Relaxed surfaces of YPd6O8 (Fm-3m)

Miller indices refer to the conventional cell with roughly a = 9.7 Å. A slab's termination, or an adsorbate's site, needn't be the most stable one. Unless it was free, the lattice is the bulk crystal's, which may come from another functional.

A (111) slab with NH3 added as an adsorbate (H3NO16Pd12Y2), relaxed in RPBE with the first 15 atoms held:
34
Lattice="6.9067 0 0 -3.4534 5.9814 0 0 0 24.9931" pbc="T T F"
O 0 2.247 6.51
O -1.508 4.858 6.51
O 1.508 4.858 6.51
Y 0 0 7.24
Pd -1.679 3.018 7.249
Pd 1.679 3.018 7.249
Pd 0 5.927 7.249
O 1.957 1.13 7.998
O 4.95 1.13 7.998
O 3.453 3.722 7.998
O 0 0 9.571
Pd 1.727 0.997 10.012
Pd 5.18 0.997 10.012
Pd 3.453 3.988 10.012
O 3.453 1.994 10.454
O 1.517 0.877 12.055
O 5.394 0.877 12.054
O 3.455 4.235 12.053
Y 3.462 2 12.816
Pd 1.736 4.992 12.85
Pd -0.006 1.982 12.86
Pd -1.742 4.988 12.86
O 1.512 3.112 13.597
O -0.003 5.739 13.598
O -1.533 3.104 13.666
O 3.425 1.987 15.277
Pd 1.659 2.992 15.648
Pd -0.039 5.936 15.65
Pd -1.726 3.004 15.695
O -0.005 3.993 16.144
N 4.908 2.867 17.808
H 4.848 1.898 18.124
H 4.066 3.359 18.114
H -1.177 3.311 18.226

A (111) slab with NH3 added as an adsorbate (H3NO16Pd12Y2), relaxed in RPBE with the first 15 atoms held:
34
Lattice="6.9067 0 0 -3.4534 5.9814 0 0 0 24.9931" pbc="T T F"
O 0 3.988 6.355
Pd -1.685 3.015 6.818
Pd 1.685 3.015 6.818
Pd 0 5.933 6.818
O 3.453 1.994 7.173
O -1.511 3.115 8.868
O 1.511 3.115 8.868
O 0 5.733 8.868
Pd 0 1.994 9.661
Y 3.453 1.994 9.661
Pd -1.727 4.984 9.661
Pd 1.727 4.984 9.661
O 1.511 0.873 10.454
O 5.395 0.873 10.454
O 3.453 4.236 10.454
O 3.453 1.995 12.028
Pd 1.72 0.994 12.491
Pd 5.186 0.994 12.491
Pd 3.453 3.996 12.491
O 0 0.001 12.954
O 1.953 1.13 14.503
O 4.952 1.13 14.503
O 3.452 3.727 14.503
Pd -1.68 3.02 15.233
Pd 1.678 3.02 15.232
Pd -0.001 5.929 15.233
Y 0 0 15.367
O -0.001 2.283 15.988
O -1.48 4.843 15.989
O 1.478 4.844 15.989
N -0.005 0.028 17.97
H 0.011 0.993 18.305
H -2.64 5.528 18.348
H 2.612 5.555 18.342
